Relaxed structures from a DFT study of an O vacancy holding one H in amorphous In-Ga-Zn oxide (In:Ga:Zn = 1:3:2)

They can include metastable forms and reference structures, such as a clean host or a free molecule. Learned potentials proposed many of the starting structures, and made any amorphous part.

A periodic cell (Ga36HIn12O95Zn24, charge +1), relaxed in r2SCAN:
168
Lattice="12.8426 0 0 0 12.8426 0 0 0 12.8426" pbc="T T T"
In 2.219 3.151 0.131
O 4.155 8.759 0.163
In 3.649 6.563 0.347
Ga 10.144 12.101 0.296
O 7.064 1.245 0.377
Ga 5.981 2.756 0.358
Zn 10.191 7.701 0.395
In 8.864 2.519 0.567
Zn 0.222 5.985 0.567
O 6.286 10.347 0.596
Zn 12.073 2.896 0.675
O 7.283 4.037 0.732
O 0.727 12.101 0.73
O 10.428 3.816 0.917
O 1.77 7.047 1.085
O 2.237 1.329 1.228
O 4.421 3.017 1.249
Ga 6.978 12.324 1.164
O 0.713 4.163 1.313
O 9.679 9.338 1.304
In 7.376 6.058 1.427
O 11.378 6.521 1.365
In 4.273 10.59 1.423
Zn 1.033 8.688 1.528
Zn 7.764 9.486 1.768
Zn 4.069 1.224 2.028
O 10.762 11.962 1.997
O 5.244 12.509 1.978
Ga 10.546 5.119 2.228
O 4.319 5.872 2.201
O 6.883 7.834 2.295
O 12.634 9.876 2.43
O 2.458 10.212 2.443
Ga 0.967 11.327 2.396
O 9.027 1.551 2.504
Ga 10.82 10.101 2.477
Zn 1.051 1.63 2.742
O 11.949 1.927 2.692
O 7.73 11.425 2.657
O 8.85 5.508 2.815
Zn 5.125 4.09 2.85
Ga 10.632 0.714 2.974
Zn 0.651 4.814 3.146
O 6.328 2.53 3.345
O 5.041 9.794 3.326
O 1.157 12.668 3.608
Ga 3.306 6.178 3.708
Zn 6.017 11.436 3.728
O 11.55 4.702 3.774
O 1.488 6.403 3.831
O 3.481 1.71 3.857
Ga 8.08 2.213 3.929
Zn 5.851 7.926 3.881
O 1.141 3.129 4.066
O 6.337 5.343 4.185
O 10.126 10.014 4.162
Zn 8.91 11.575 4.347
O 3.775 4.496 4.471
Ga 8.156 5.191 4.541
In 3.331 9.731 4.528
O 10.269 0.139 4.648
Zn 12.062 2.932 4.555
Ga 2.615 0.142 4.699
O 3.975 7.58 4.736
O 4.455 12.305 4.729
In 5.438 1.325 4.844
O 8.915 3.534 4.902
O 11.815 7.542 4.922
Ga 0.797 7.569 5.106
O 1.375 9.308 5.126
Ga 2.675 3.065 5.168
Zn 11.018 5.819 5.335
O 7.237 11.385 5.345
O 7.524 1.313 5.487
O 6.927 8.321 5.529
Ga 10.874 9.001 5.474
O 9.15 6.332 5.599
Ga 5.385 4.63 5.674
O 2.449 11.461 5.859
O 2.313 1.337 6.072
O 4.879 2.857 6.18
Ga 6.484 9.939 6.236
O 4.649 10.036 6.28
Zn 11.151 0.277 6.366
Ga 0.826 10.712 6.448
O 12.05 2.223 6.466
Ga 8.328 7.655 6.537
O 7.022 4.62 6.693
O 1.511 6.938 6.686
Zn 3.481 7.189 6.678
O 11.996 9.848 6.657
Ga 4.155 11.781 6.733
Zn 8.144 3.003 6.758
O 1.874 3.711 6.82
O 12.002 5.081 6.834
O 9.589 8.947 6.826
O 5.416 0.276 7.024
O 4.534 5.593 7.031
O 12.824 12.35 7.062
In 7.605 12.697 7.147
Ga 1.068 2.029 7.22
O 9.634 12.327 7.342
Ga 11.381 3.564 7.672
Zn 10.266 10.599 7.737
Ga 5.336 1.963 7.791
Ga 0.552 5.832 7.82
O 7.059 10.6 7.869
O 9.585 3.472 8.03
Zn 3.268 4.397 8.07
O 7.153 1.896 8.217
O 7.517 7.437 8.202
O 1.3 10.069 8.222
In 6.371 5.68 8.315
O 3.875 8.212 8.296
Zn 12.573 8.899 8.381
O 3.654 11.557 8.513
Ga 3.053 9.821 8.679
O 1.07 1.421 8.946
O 4.194 2.878 8.881
O 12.409 7.095 8.873
O 1.866 5.335 9.033
In 0.117 12.265 9.14
O 12.178 3.721 9.292
In 7.152 9.171 9.311
O 11.513 10.356 9.309
Ga 9.17 4.069 9.715
O 4.834 5.733 9.71
O 11.509 0.89 9.911
Ga 4.304 7.484 9.939
O 7.516 4.999 10.014
O 5.375 0.692 10.136
O 8.457 0.092 10.192
Zn 7.152 1.645 10.216
Ga 12.804 2.282 10.213
O 10.085 5.551 10.309
O 8.796 9.936 10.412
Ga 4.285 2.126 10.545
Ga 11.624 6.536 10.451
O 3.639 9.763 10.454
In 4.355 11.793 10.518
Ga 9.933 1.075 10.748
O 5.972 8.075 10.696
Ga 1.848 5.724 10.796
Ga 10.592 9.711 10.777
O 6.239 10.739 10.765
O 8.905 2.652 10.889
O 1.087 12.052 10.982
Zn 8.503 6.31 11.106
O 2.888 7.26 11.105
Ga 7.92 11.451 11.075
Zn 5.763 4.98 11.223
O 10.873 8.014 11.341
O 5.695 3.047 11.374
O 2.886 1.636 11.543
O 0.155 5.881 11.467
Zn 2.491 9.092 11.83
O 0.329 2.439 11.997
O 2.922 4.814 12.011
Ga 5.642 9.344 12.014
O 11.145 11.024 12.008
Ga 0.157 11.013 12.201
Ga 2.107 0.156 12.502
O 0.774 9.349 12.476
O 3.554 11.792 12.507
O 10.255 1.024 12.606
H 5.51 5.973 12.556
O 8.389 7.046 12.756
O 8.383 11.728 12.819

A periodic cell (Ga36HIn12O95Zn24, charge +1), relaxed in HSE06:
168
Lattice="12.8426 0 0 0 12.8426 0 0 0 12.8426" pbc="T T T"
In 2.196 3.152 0.115
O 4.148 8.758 0.16
Ga 10.126 12.1 0.295
O 7.067 1.251 0.406
Ga 5.987 2.762 0.363
In 3.643 6.557 0.357
Zn 10.198 7.704 0.398
In 8.856 2.512 0.604
Zn 0.226 5.989 0.558
O 6.273 10.338 0.582
Zn 12.069 2.912 0.678
O 7.285 4.038 0.747
O 0.744 12.105 0.722
O 10.413 3.803 0.938
O 1.769 7.061 1.064
O 2.233 1.345 1.213
Ga 6.963 12.32 1.166
O 4.433 3.014 1.254
O 0.71 4.166 1.312
O 9.686 9.339 1.309
In 7.399 6.059 1.425
O 11.375 6.505 1.36
In 4.273 10.584 1.414
Zn 1.054 8.714 1.512
Zn 7.761 9.482 1.752
Zn 4.064 1.232 2.031
O 10.748 11.966 1.991
O 5.227 12.497 1.964
Ga 10.546 5.117 2.235
O 4.305 5.87 2.205
O 6.89 7.821 2.292
O 12.639 9.895 2.421
O 2.463 10.212 2.429
Ga 0.98 11.331 2.385
O 9.029 1.556 2.527
Ga 10.828 10.109 2.471
Zn 1.056 1.628 2.743
O 11.95 1.913 2.708
O 7.714 11.422 2.652
O 8.851 5.508 2.82
Zn 5.114 4.083 2.86
Ga 10.629 0.708 2.98
Zn 0.648 4.817 3.149
O 5.024 9.794 3.321
O 6.319 2.512 3.356
O 1.183 12.666 3.594
Ga 3.315 6.173 3.719
Zn 6.006 11.431 3.726
O 11.546 4.705 3.78
O 1.5 6.405 3.828
O 3.479 1.71 3.864
Ga 8.064 2.205 3.94
Zn 5.855 7.937 3.876
O 1.143 3.133 4.061
O 6.337 5.32 4.202
O 10.142 10.008 4.154
Zn 8.908 11.556 4.338
Zn 12.069 2.931 4.549
O 3.776 4.492 4.483
Ga 8.155 5.186 4.539
In 3.333 9.722 4.528
O 10.273 0.12 4.646
Ga 2.62 0.142 4.704
O 3.978 7.579 4.736
O 4.459 12.321 4.736
In 5.429 1.332 4.854
O 8.891 3.528 4.906
O 11.831 7.545 4.933
Ga 0.812 7.567 5.105
O 1.392 9.303 5.129
Ga 2.668 3.062 5.164
Zn 11.02 5.83 5.344
O 7.235 11.376 5.341
O 7.509 1.301 5.488
O 6.936 8.33 5.524
Ga 10.89 9.005 5.469
O 9.14 6.324 5.603
Ga 5.386 4.622 5.689
O 2.453 11.462 5.859
O 2.295 1.336 6.064
O 4.885 2.849 6.188
Ga 6.482 9.938 6.233
O 4.651 10.04 6.264
Zn 11.144 0.271 6.368
O 12.052 2.228 6.471
Ga 8.333 7.661 6.529
Ga 0.838 10.708 6.464
O 7.011 4.612 6.719
O 1.518 6.927 6.68
Zn 3.489 7.183 6.685
O 12.005 9.85 6.652
Ga 4.157 11.776 6.733
Zn 8.142 3.008 6.768
O 1.885 3.699 6.818
O 12.009 5.086 6.842
O 9.601 8.942 6.812
O 5.413 0.266 7.035
O 4.538 5.587 7.039
O 12.814 12.332 7.085
In 7.599 12.689 7.124
Ga 1.065 2.035 7.218
O 9.618 12.322 7.338
Ga 11.383 3.571 7.67
Zn 10.267 10.597 7.733
Ga 5.339 1.955 7.791
Ga 0.553 5.845 7.825
O 7.055 10.592 7.864
O 9.591 3.483 8.028
Zn 3.269 4.384 8.073
O 7.152 1.874 8.209
O 7.511 7.451 8.19
O 1.318 10.044 8.213
In 6.382 5.693 8.317
O 3.888 8.215 8.3
Zn 12.572 8.913 8.385
O 3.668 11.543 8.514
Ga 3.061 9.815 8.685
O 1.049 1.43 8.939
O 4.202 2.863 8.887
O 12.413 7.104 8.873
O 1.862 5.328 9.034
In 0.095 12.293 9.15
O 12.171 3.718 9.288
In 7.153 9.177 9.306
O 11.505 10.359 9.312
Ga 9.176 4.075 9.711
O 4.854 5.739 9.704
O 11.502 0.898 9.933
Ga 4.314 7.48 9.935
O 7.529 5.014 10.009
O 8.465 0.083 10.215
O 5.374 0.688 10.162
Zn 7.161 1.626 10.199
Ga 12.795 2.292 10.21
O 10.1 5.55 10.301
Ga 11.628 6.546 10.446
O 8.791 9.933 10.409
O 3.645 9.766 10.458
In 4.364 11.788 10.51
Ga 4.291 2.124 10.554
O 5.973 8.091 10.682
Ga 9.924 1.085 10.761
Ga 1.849 5.729 10.793
Ga 10.587 9.719 10.778
O 6.238 10.739 10.759
O 8.901 2.654 10.868
O 1.066 12.066 10.974
Zn 8.529 6.314 11.101
O 2.9 7.254 11.094
Ga 7.916 11.442 11.079
Zn 5.772 4.976 11.214
O 10.867 8.019 11.331
O 5.687 3.05 11.388
O 2.877 1.647 11.536
O 0.159 5.899 11.456
Zn 2.489 9.075 11.822
O 0.317 2.465 11.989
O 2.901 4.821 12.025
Ga 5.618 9.348 11.998
O 11.139 11.029 12.011
Ga 0.152 11.029 12.198
Ga 2.119 0.16 12.494
O 0.776 9.372 12.464
O 3.557 11.797 12.487
O 10.226 1.024 12.615
H 5.502 5.987 12.561
O 8.405 7.026 12.76
O 8.368 11.724 12.821

A periodic cell (Ga36HIn12O95Zn24, charge -1), relaxed in r2SCAN:
168
Lattice="12.8426 0 0 0 12.8426 0 0 0 12.8426" pbc="T T T"
O 8.27 11.837 0.072
O 7.059 1.478 0.336
Ga 5.932 2.996 0.307
H 6.071 7.019 0.291
Zn 10.242 7.767 0.334
O 3.944 8.627 0.339
Ga 10.078 12.103 0.312
Zn 0.128 5.813 0.405
In 8.852 2.666 0.479
O 6.336 9.971 0.514
In 3.549 6.428 0.565
Zn 12.024 2.765 0.689
O 7.283 4.198 0.72
O 0.736 12.008 0.771
O 10.466 3.872 0.892
O 1.584 6.888 1.124
O 2.239 1.289 1.197
O 0.713 4.088 1.229
O 4.402 3.086 1.301
O 9.734 9.405 1.275
Ga 7.116 12.715 1.33
O 11.439 6.599 1.367
In 4.408 10.55 1.359
In 7.455 6.2 1.474
Zn 0.577 8.398 1.463
Zn 7.809 9.585 1.793
O 5.34 12.554 1.907
Zn 4.095 1.249 1.957
O 10.757 11.979 1.996
Ga 10.594 5.171 2.209
O 8.973 1.561 2.439
O 4.424 6.02 2.446
Ga 1.063 11.233 2.43
O 12.648 9.829 2.478
Ga 10.833 10.138 2.508
O 11.953 1.922 2.636
O 7.246 7.893 2.593
O 2.694 10.454 2.593
Zn 1.071 1.565 2.725
O 7.766 11.565 2.687
O 8.902 5.483 2.837
Ga 10.605 0.749 2.932
Zn 5.124 4.147 2.906
Zn 0.74 4.829 3.043
O 6.331 2.552 3.314
O 5.173 9.743 3.331
O 1.135 12.627 3.638
O 11.616 4.725 3.727
Zn 6.057 11.417 3.742
O 3.494 1.673 3.81
Ga 8.072 2.247 3.909
Ga 3.341 6.198 3.902
O 1.514 6.392 3.871
O 1.173 3.119 3.983
Zn 5.928 7.911 3.958
O 10.094 10.047 4.172
O 6.359 5.33 4.296
Zn 8.932 11.643 4.377
Zn 12.12 2.962 4.526
O 3.779 4.466 4.547
Ga 8.18 5.219 4.548
In 3.445 9.755 4.548
Ga 2.671 0.063 4.645
O 10.265 0.212 4.619
O 4.511 12.287 4.702
In 5.431 1.333 4.805
O 11.783 7.583 4.843
O 8.895 3.542 4.918
O 4.003 7.627 4.878
Ga 0.774 7.673 5.011
O 1.41 9.385 5.013
Ga 2.665 3.006 5.145
Zn 11.022 5.844 5.277
O 7.505 1.307 5.432
O 7.282 11.382 5.366
Ga 10.839 9.023 5.485
O 6.983 8.276 5.629
O 9.159 6.29 5.677
Ga 5.394 4.633 5.786
O 2.531 11.422 5.9
O 2.369 1.251 6.021
O 4.931 2.823 6.188
Zn 11.158 0.228 6.34
Ga 6.618 9.921 6.29
O 4.797 10.077 6.324
O 12.062 2.199 6.393
Ga 0.834 10.748 6.377
O 12.033 9.888 6.54
O 1.426 7.085 6.625
Ga 8.313 7.56 6.691
Zn 8.127 3.066 6.777
O 1.831 3.565 6.77
O 11.967 5.078 6.78
Zn 3.42 7.201 6.782
Ga 4.183 11.751 6.82
O 6.97 4.637 6.863
O 9.644 8.828 6.893
O 0.039 12.427 6.984
O 5.435 0.244 7.063
O 4.451 5.573 7.091
In 7.606 12.76 7.11
Ga 1.059 1.845 7.158
O 9.615 12.347 7.285
Ga 11.438 3.523 7.623
Ga 0.426 5.997 7.711
Ga 5.335 1.946 7.81
O 7.447 10.494 7.87
Zn 9.718 10.549 7.865
O 9.639 3.402 7.978
Zn 3.141 4.324 8.043
O 7.17 1.866 8.204
O 7.429 7.433 8.326
O 3.737 8.324 8.312
Zn 12.357 9.001 8.281
O 1.141 10.202 8.255
In 6.258 5.646 8.526
O 3.64 11.555 8.584
O 4.132 2.828 8.842
O 1.746 5.423 8.805
O 12.256 7.183 8.792
Ga 2.864 9.888 8.791
O 1.052 1.319 8.916
In 0.072 12.17 9.107
O 11.278 10.403 9.219
O 12.151 3.633 9.278
In 7.01 9.188 9.451
Ga 9.21 4.033 9.644
O 4.634 5.816 9.764
O 11.491 0.812 9.889
O 7.56 4.856 9.944
Ga 4.085 7.585 9.984
O 5.372 0.738 10.223
Zn 7.175 1.536 10.191
Ga 12.797 2.194 10.173
O 8.502 0.028 10.266
O 10.051 5.527 10.317
Ga 11.526 6.577 10.386
Ga 4.189 2.135 10.545
O 3.408 9.761 10.531
Ga 1.69 5.651 10.594
O 8.711 9.886 10.571
O 6.248 10.852 10.55
In 4.39 11.721 10.612
O 5.765 8.091 10.725
Ga 9.955 1.043 10.78
Ga 10.519 9.744 10.769
O 8.93 2.625 10.873
O 2.549 7.249 10.95
O 1.008 11.95 10.997
O 2.632 4.194 11.208
Zn 8.332 6.057 11.176
Ga 7.823 11.429 11.176
O 0.027 5.784 11.345
O 10.948 8.08 11.325
O 5.41 3.246 11.411
O 2.828 1.422 11.487
Zn 4.495 4.994 11.51
O 0.222 2.295 11.981
Zn 2.388 8.957 11.953
O 11.079 11.059 12
Ga 0.09 10.958 12.241
Ga 2.098 0.028 12.516
Ga 5.722 8.461 12.547
O 0.625 9.27 12.534
O 3.577 11.734 12.573
O 10.242 1.042 12.652
O 8.55 6.96 12.728
In 2.107 3.032 12.814

A periodic cell (Ga36HIn12O95Zn24, charge -1), relaxed in HSE06:
168
Lattice="12.8426 0 0 0 12.8426 0 0 0 12.8426" pbc="T T T"
O 8.258 11.824 0.061
Ga 5.947 2.998 0.317
H 6.078 7.008 0.268
Zn 10.242 7.766 0.343
O 3.942 8.631 0.336
Ga 10.062 12.095 0.312
O 7.066 1.475 0.37
Zn 0.126 5.837 0.414
In 8.85 2.647 0.511
O 6.32 9.965 0.518
In 3.553 6.43 0.589
Zn 12.019 2.779 0.703
O 7.301 4.196 0.72
O 0.76 12.021 0.757
O 10.448 3.858 0.908
O 1.589 6.906 1.125
O 2.243 1.318 1.172
O 0.705 4.097 1.224
O 4.438 3.095 1.323
O 9.739 9.408 1.286
In 4.398 10.548 1.35
Ga 7.085 12.684 1.31
O 11.415 6.575 1.368
In 7.472 6.195 1.466
Zn 0.635 8.448 1.454
Zn 7.806 9.574 1.784
O 5.318 12.543 1.893
Zn 4.093 1.269 1.957
O 10.746 11.982 1.991
Ga 10.58 5.16 2.218
Ga 1.077 11.25 2.416
O 9 1.587 2.465
O 4.412 6.029 2.464
O 12.658 9.856 2.468
Ga 10.844 10.146 2.506
O 11.966 1.908 2.644
O 7.228 7.879 2.574
O 2.688 10.433 2.576
Zn 1.091 1.576 2.72
O 7.75 11.57 2.678
O 8.892 5.479 2.846
Ga 10.611 0.746 2.935
Zn 5.119 4.152 2.922
Zn 0.726 4.834 3.049
O 6.335 2.548 3.328
O 5.155 9.748 3.328
O 1.166 12.636 3.617
O 11.602 4.72 3.734
Zn 6.047 11.415 3.743
O 3.49 1.68 3.815
Ga 8.067 2.241 3.92
Ga 3.336 6.196 3.918
O 1.515 6.393 3.877
O 1.174 3.128 3.982
Zn 5.922 7.918 3.95
O 10.114 10.046 4.169
O 6.351 5.316 4.318
Zn 8.93 11.63 4.362
Zn 12.127 2.956 4.521
In 3.439 9.749 4.54
O 10.272 0.196 4.614
O 3.774 4.468 4.562
Ga 8.169 5.214 4.553
Ga 2.677 0.071 4.651
O 4.517 12.313 4.707
In 5.426 1.348 4.802
O 8.869 3.539 4.933
O 3.993 7.629 4.882
O 11.79 7.582 4.856
Ga 0.779 7.669 5.024
O 1.424 9.376 5.024
Ga 2.658 3.009 5.143
Zn 11.018 5.849 5.287
O 7.492 1.286 5.421
O 7.283 11.366 5.36
Ga 10.847 9.025 5.486
O 6.982 8.279 5.623
O 9.145 6.286 5.681
Ga 5.386 4.63 5.804
O 2.532 11.426 5.89
O 2.346 1.256 6.013
O 4.931 2.816 6.191
Zn 11.148 0.213 6.343
Ga 6.609 9.917 6.285
O 4.792 10.082 6.299
O 12.066 2.203 6.399
Ga 0.843 10.74 6.387
O 12.053 9.863 6.537
O 1.429 7.074 6.631
Ga 8.311 7.569 6.684
Zn 8.124 3.076 6.793
O 1.841 3.561 6.772
O 11.968 5.081 6.79
Zn 3.425 7.202 6.789
Ga 4.185 11.748 6.812
O 6.951 4.628 6.885
O 9.64 8.835 6.879
O 0.022 12.399 6.993
O 5.435 0.234 7.073
O 4.449 5.569 7.105
In 7.596 12.752 7.08
Ga 1.056 1.863 7.158
O 9.591 12.338 7.279
Ga 11.434 3.526 7.621
Ga 0.425 5.999 7.719
Ga 5.336 1.939 7.803
O 7.426 10.479 7.865
Zn 9.708 10.546 7.878
O 9.641 3.415 7.98
Zn 3.145 4.314 8.054
O 7.167 1.848 8.189
O 7.423 7.437 8.317
O 3.755 8.332 8.314
Zn 12.371 9.006 8.288
O 1.159 10.2 8.254
In 6.273 5.647 8.536
O 3.659 11.546 8.577
O 1.729 5.397 8.813
O 12.261 7.185 8.798
Ga 2.877 9.889 8.79
O 1.029 1.32 8.904
O 4.145 2.808 8.852
In 0.072 12.175 9.102
O 11.282 10.4 9.224
O 12.128 3.616 9.278
In 7.012 9.184 9.446
Ga 9.225 4.032 9.651
O 4.66 5.818 9.769
O 11.487 0.796 9.9
O 7.58 4.864 9.939
Ga 4.1 7.577 9.974
Zn 7.191 1.515 10.164
Ga 12.778 2.183 10.165
O 8.514 0.02 10.273
O 5.383 0.726 10.259
O 10.067 5.526 10.318
Ga 11.53 6.586 10.39
O 3.41 9.782 10.527
O 8.721 9.888 10.542
O 6.261 10.844 10.544
Ga 4.206 2.122 10.557
Ga 1.688 5.667 10.594
In 4.41 11.707 10.603
O 5.763 8.108 10.719
Ga 9.955 1.043 10.787
Ga 10.525 9.748 10.771
O 8.935 2.618 10.858
O 2.547 7.265 10.905
O 0.995 11.963 10.985
O 2.618 4.217 11.224
Zn 8.359 6.058 11.175
Ga 7.833 11.42 11.162
O 10.944 8.085 11.326
O 5.394 3.246 11.436
O 0.033 5.811 11.351
O 2.81 1.437 11.465
Zn 4.485 4.997 11.517
Zn 2.396 8.948 11.932
O 0.191 2.307 11.97
O 11.079 11.056 12.009
Ga 0.092 10.98 12.236
Ga 2.117 0.035 12.5
Ga 5.713 8.459 12.544
O 0.641 9.3 12.526
O 3.591 11.747 12.555
O 10.218 1.031 12.655
O 8.552 6.959 12.731
In 2.057 3.033 12.778

A periodic cell (Ga36HIn12O95Zn24, charge +1), relaxed in r2SCAN:
168
Lattice="12.8426 0 0 0 12.8426 0 0 0 12.8426" pbc="T T T"
In 2.144 3.077 0.066
O 8.409 11.815 0.147
O 7.095 1.397 0.182
Ga 5.943 2.869 0.245
In 8.901 2.596 0.334
In 3.511 6.463 0.338
Zn 10.07 7.722 0.308
O 4.16 8.585 0.285
Ga 10.242 12.159 0.252
Zn 0.076 5.853 0.475
O 6.468 9.848 0.55
O 7.345 4.032 0.613
Zn 12.029 2.823 0.68
O 0.786 12.048 0.697
O 10.407 3.813 0.973
O 1.613 6.894 1.074
O 2.268 1.285 1.213
O 4.436 3.001 1.243
O 0.668 4.106 1.277
O 11.252 6.52 1.268
In 4.535 10.525 1.295
In 7.439 5.907 1.387
Zn 0.804 8.509 1.383
O 9.787 9.315 1.363
Zn 8.082 10.119 1.449
Ga 7.28 0.073 1.483
O 5.444 12.543 1.901
Zn 4.123 1.179 1.995
O 10.825 11.962 1.964
O 6.13 7.31 2.119
O 4.144 5.776 2.248
H 5.29 6.719 2.17
O 8.859 1.395 2.349
Ga 10.522 5.142 2.254
Ga 1.131 11.272 2.345
O 12.742 9.844 2.396
Ga 10.942 10.131 2.505
O 2.721 10.381 2.464
O 11.901 1.91 2.632
Zn 1.028 1.564 2.701
O 7.85 11.628 2.74
Ga 10.577 0.708 2.907
Zn 5.047 3.99 2.889
O 8.842 5.636 2.858
Zn 0.661 4.799 3.092
O 6.329 2.385 3.265
O 5.205 9.767 3.304
O 1.156 12.624 3.584
Zn 6.078 11.445 3.71
O 3.505 1.688 3.825
O 11.549 4.714 3.756
Ga 3.255 6.145 3.807
Ga 8.071 2.163 3.901
O 1.445 6.366 3.88
O 1.116 3.086 3.998
Zn 5.863 8.003 3.957
O 6.308 5.2 4.154
O 10.224 10.106 4.178
Zn 12.045 2.922 4.514
O 3.75 4.448 4.505
In 3.396 9.776 4.46
Zn 8.976 11.617 4.478
O 10.237 0.279 4.621
Ga 8.113 5.167 4.594
Ga 2.635 0.103 4.654
O 3.955 7.589 4.744
O 4.467 12.259 4.661
O 8.919 3.51 4.805
In 5.435 1.283 4.858
O 11.794 7.553 4.869
Ga 2.634 3.019 5.123
Ga 0.78 7.618 5.081
O 1.397 9.342 5.055
Zn 11.006 5.83 5.322
O 7.26 11.377 5.352
O 7.533 1.319 5.494
O 7.001 8.314 5.489
Ga 10.866 8.995 5.475
O 9.133 6.307 5.629
Ga 5.37 4.593 5.702
O 2.481 11.45 5.863
O 2.301 1.305 6.018
O 4.93 2.818 6.191
Ga 6.537 9.919 6.249
O 4.703 10.02 6.233
Zn 11.16 0.301 6.342
O 12.039 2.227 6.431
Ga 0.827 10.714 6.392
Ga 8.319 7.616 6.616
O 12.009 9.834 6.636
Zn 8.092 2.999 6.747
O 7.021 4.665 6.684
O 1.452 7.021 6.696
Zn 3.454 7.21 6.698
Ga 4.163 11.73 6.747
O 1.853 3.675 6.76
O 11.972 5.08 6.821
O 9.591 8.92 6.819
O 5.397 0.247 6.99
O 4.491 5.582 7.015
O 12.836 12.362 7.004
Ga 1.063 1.999 7.174
O 9.633 12.303 7.249
In 7.59 12.675 7.165
Ga 11.357 3.548 7.642
Zn 10.23 10.586 7.731
Ga 5.312 1.916 7.815
Ga 0.477 5.899 7.793
O 7.142 10.569 7.862
O 9.555 3.493 7.972
Zn 3.207 4.391 8.041
O 7.148 1.834 8.206
O 7.423 7.499 8.234
O 1.246 10.137 8.222
O 3.825 8.243 8.277
In 6.285 5.697 8.362
Zn 12.548 8.912 8.369
O 3.676 11.534 8.53
Ga 2.987 9.832 8.691
O 4.116 2.842 8.834
O 1.061 1.433 8.91
O 12.302 7.112 8.865
O 1.746 5.283 8.969
In 0.181 12.229 9.089
O 12.001 3.67 9.331
O 11.471 10.355 9.285
In 7.077 9.252 9.447
Ga 9.168 4.114 9.666
O 4.686 5.819 9.683
O 11.536 0.816 9.861
O 7.494 4.929 9.885
Ga 4.237 7.621 9.997
O 5.361 0.711 10.119
Zn 7.161 1.562 10.194
Ga 12.773 2.256 10.177
O 8.498 0.058 10.279
Ga 11.511 6.542 10.448
O 3.628 9.677 10.42
Ga 4.229 2.107 10.508
O 9.941 5.606 10.451
In 4.47 11.686 10.541
O 8.782 9.936 10.572
Ga 9.973 1.071 10.681
Ga 1.753 5.741 10.715
O 6.317 10.834 10.678
O 8.944 2.652 10.84
O 5.987 7.981 10.753
Ga 10.579 9.734 10.769
O 1.129 12.003 10.941
Zn 8.161 6.288 11.05
O 2.744 7.269 11.073
Ga 7.894 11.46 11.231
O 5.513 3.184 11.331
Zn 5.05 5.089 11.416
O 0.056 5.822 11.397
O 10.865 8.046 11.371
O 2.847 1.566 11.514
O 2.832 4.705 11.851
Zn 2.61 9.111 11.929
O 0.265 2.417 11.966
O 11.186 11.021 12.007
Ga 0.203 10.977 12.158
O 0.812 9.313 12.426
Ga 2.176 0.077 12.486
O 3.616 11.713 12.5
O 10.331 1.066 12.557
Ga 6.014 8.264 12.621
O 8.005 7.239 12.686
